Relaxed structures: Ag2ZnGeTe4

Superlattices of Ag2ZnGeTe4 and Au2ZnGeTe4 were built with (001) interfaces. Each has n planes of Ag and then n of Au, and n was varied. Each stands free: its atoms and lattice relaxed, so the two kinds of layer share one in-plane lattice. The two pure crystals are given unstrained, in the same structure.

Ag2ZnGeTe4 (I-4), relaxed in PBEsol (VASP):
{"group": "I-4", "cell": {"a": 6.26, "c": 12.09}, "sites": [["Ag", "2a", 0, 0, 0], ["Ag", "2d", 0, 0.5, 0.75], ["Ge", "2c", 0, 0.5, 0.25], ["Te", "8g", 0.2355, 0.2518, 0.3762], ["Zn", "2b", 0, 0, 0.5]]}

Ag2ZnGeTe4 (I-4), relaxed in optPBE-vdW (VASP):
{"group": "I-4", "cell": {"a": 6.441, "c": 12.304}, "sites": [["Ag", "2a", 0, 0, 0], ["Ag", "2d", 0, 0.5, 0.75], ["Ge", "2c", 0, 0.5, 0.25], ["Te", "8g", 0.2322, 0.2533, 0.3759], ["Zn", "2b", 0, 0, 0.5]]}

AgAuZnGeTe4 (I-4), 1 + 1 superlattice, relaxed in PBEsol (VASP):
{"group": "I-4", "cell": {"a": 6.23, "c": 12.143}, "sites": [["Ag", "2c", 0, 0.5, 0.25], ["Au", "2a", 0, 0, 0], ["Ge", "2d", 0, 0.5, 0.75], ["Te", "8g", 0.239, 0.2526, 0.6229], ["Zn", "2b", 0, 0, 0.5]]}

AgAuZnGeTe4 (I-4), 1 + 1 superlattice, relaxed in optPBE-vdW (VASP):
{"group": "I-4", "cell": {"a": 6.4, "c": 12.378}, "sites": [["Ag", "2c", 0, 0.5, 0.25], ["Au", "2a", 0, 0, 0], ["Ge", "2d", 0, 0.5, 0.75], ["Te", "8g", 0.2365, 0.2543, 0.6231], ["Zn", "2b", 0, 0, 0.5]]}

AgAuZnGeTe4 (P2), 2 + 2 superlattice, relaxed in PBEsol (VASP):
{"group": "P2", "cell": {"a": 6.224, "b": 12.163, "c": 6.225, "beta": 90.03}, "sites": [["Ag", "1c", 0.5, 0.2505, 0], ["Ag", "1d", 0.5, 0.4991, 0.5], ["Au", "1a", 0, 0.0017, 0], ["Au", "1b", 0, 0.7496, 0.5], ["Ge", "1b", 0, 0.2491, 0.5], ["Ge", "1c", 0.5, 0.751, 0], ["Te", "2e", 0.2356, 0.3763, 0.2502], ["Te", "2e", 0.2501, 0.1221, 0.7389], ["Te", "2e", 0.2505, 0.6251, 0.7603], ["Te", "2e", 0.2561, 0.8762, 0.2492], ["Zn", "1a", 0, 0.5016, 0], ["Zn", "1d", 0.5, 0.9979, 0.5]]}

AgAuZnGeTe4 (P2), 2 + 2 superlattice, relaxed in optPBE-vdW (VASP):
{"group": "P2", "cell": {"a": 6.387, "b": 12.404, "c": 6.395, "beta": 90.04}, "sites": [["Ag", "1c", 0.5, 0.2504, 0], ["Ag", "1d", 0.5, 0.499, 0.5], ["Au", "1a", 0, 0.0032, 0], ["Au", "1b", 0, 0.7498, 0.5], ["Ge", "1b", 0, 0.249, 0.5], ["Ge", "1c", 0.5, 0.751, 0], ["Te", "2e", 0.2329, 0.3758, 0.2514], ["Te", "2e", 0.2491, 0.1222, 0.7357], ["Te", "2e", 0.2514, 0.6257, 0.7628], ["Te", "2e", 0.2578, 0.8758, 0.2469], ["Zn", "1a", 0, 0.5016, 0], ["Zn", "1d", 0.5, 0.9969, 0.5]]}

Au2ZnGeTe4 (I-4), relaxed in PBEsol (VASP):
{"group": "I-4", "cell": {"a": 6.19, "c": 12.227}, "sites": [["Au", "2a", 0, 0, 0], ["Au", "2d", 0, 0.5, 0.75], ["Ge", "2c", 0, 0.5, 0.25], ["Te", "8g", 0.243, 0.2495, 0.3764], ["Zn", "2b", 0, 0, 0.5]]}

Au2ZnGeTe4 (I-4), relaxed in optPBE-vdW (VASP):
{"group": "I-4", "cell": {"a": 6.348, "c": 12.482}, "sites": [["Au", "2a", 0, 0, 0], ["Au", "2d", 0, 0.5, 0.75], ["Ge", "2c", 0, 0.5, 0.25], ["Te", "8g", 0.2411, 0.2507, 0.376], ["Zn", "2b", 0, 0, 0.5]]}
